Relaxed crystal structures

ScSb4Te2 (R-3m), relaxed in r2SCAN+D4:
{"group": "R-3m", "cell": {"a": 4.179, "c": 42.553}, "sites": [["Sc", "3a", 0, 0, 0], ["Te", "6c", 0, 0, 0.2946], ["Sb", "6c", 0, 0, 0.4333], ["Sb", "6c", 0, 0, 0.137]]}

LiSb5Te2 (R-3m), relaxed in r2SCAN+D4:
{"group": "R-3m", "cell": {"a": 4.33, "c": 42.181}, "sites": [["Li", "3a", 0, 0, 0], ["Sb", "3b", 0, 0, 0.5], ["Sb", "6c", 0, 0, 0.1241], ["Sb", "6c", 0, 0, 0.2505], ["Te", "6c", 0, 0, 0.3721]]}

YSb4Te2 (R-3m), relaxed in r2SCAN+D4:
{"group": "R-3m", "cell": {"a": 4.266, "c": 42.697}, "sites": [["Y", "3a", 0, 0, 0], ["Te", "6c", 0, 0, 0.291], ["Sb", "6c", 0, 0, 0.435], ["Sb", "6c", 0, 0, 0.1377]]}

CuSb2Te (P-3m1), relaxed in r2SCAN+D4:
{"group": "P-3m1", "cell": {"a": 4.133, "c": 14.758}, "sites": [["Cu", "2d", "1/3", "2/3", 0.9484], ["Te", "2d", "1/3", "2/3", 0.1219], ["Sb", "2c", 0, 0, 0.3054], ["Sb", "2d", "1/3", "2/3", 0.5867]]}

LiSb4Te4 (P-3m1), relaxed in r2SCAN+D4:
{"group": "P-3m1", "cell": {"a": 4.234, "c": 17.458}, "sites": [["Li", "1a", 0, 0, 0], ["Sb", "2d", "1/3", "2/3", 0.2053], ["Sb", "2d", "1/3", "2/3", 0.5444], ["Te", "2c", 0, 0, 0.3066], ["Te", "2d", "1/3", "2/3", 0.9032]]}

CuSb2Te (R-3m), relaxed in r2SCAN+D4:
{"group": "R-3m", "cell": {"a": 4.088, "c": 46.384}, "sites": [["Cu", "6c", 0, 0, 0.349], ["Te", "6c", 0, 0, 0.2939], ["Sb", "6c", 0, 0, 0.4369], ["Sb", "6c", 0, 0, 0.1383]]}

BiSb4Te2 (R-3m), relaxed in r2SCAN+D4:
{"group": "R-3m", "cell": {"a": 4.286, "c": 42.203}, "sites": [["Bi", "3a", 0, 0, 0], ["Te", "6c", 0, 0, 0.288], ["Sb", "6c", 0, 0, 0.4348], ["Sb", "6c", 0, 0, 0.1382]]}

BiSb4Te2 (R-3m), relaxed in vdW-DF-cx:
{"group": "R-3m", "cell": {"a": 4.269, "c": 41.593}, "sites": [["Bi", "3a", 0, 0, 0], ["Te", "6c", 0, 0, 0.2868], ["Sb", "6c", 0, 0, 0.4345], ["Sb", "6c", 0, 0, 0.1394]]}

BiSb4Te2 (P-3m1), relaxed in r2SCAN+D4:
{"group": "P-3m1", "cell": {"a": 4.347, "c": 83.856}, "sites": [["Te", "2d", "1/3", "2/3", 0.0184], ["Bi", "2c", 0, 0, 0.0391], ["Te", "2d", "1/3", "2/3", 0.9363], ["Bi", "2d", "1/3", "2/3", 0.0884], ["Te", "2c", 0, 0, 0.109], ["Te", "2d", "1/3", "2/3", 0.8542], ["Bi", "2d", "1/3", "2/3", 0.1664], ["Te", "2c", 0, 0, 0.1912], ["Sb", "2d", "1/3", "2/3", 0.7857], ["Te", "2d", "1/3", "2/3", 0.2343], ["Sb", "2c", 0, 0, 0.265], ["Sb", "2d", "1/3", "2/3", 0.7171], ["Sb", "2d", "1/3", "2/3", 0.3105], ["Sb", "2c", 0, 0, 0.3284], ["Sb", "2d", "1/3", "2/3", 0.6443], ["Sb", "2d", "1/3", "2/3", 0.3736], ["Sb", "2c", 0, 0, 0.4008], ["Sb", "2d", "1/3", "2/3", 0.5813], ["Sb", "2d", "1/3", "2/3", 0.4459], ["Sb", "2c", 0, 0, 0.4638], ["Sb", "2d", "1/3", "2/3", 0.5089]]}

BiSb4Te2 (C2/m), relaxed in r2SCAN+D4:
{"group": "C2/m", "cell": {"a": 7.501, "b": 4.315, "c": 13.984, "beta": 96.83}, "sites": [["Bi", "2d", 0, 0.5, 0.5], ["Sb", "4i", 0.0572, 0, 0.1953], ["Sb", "4i", 0.3745, 0, 0.0839], ["Te", "4i", 0.198, 0, 0.6367]]}
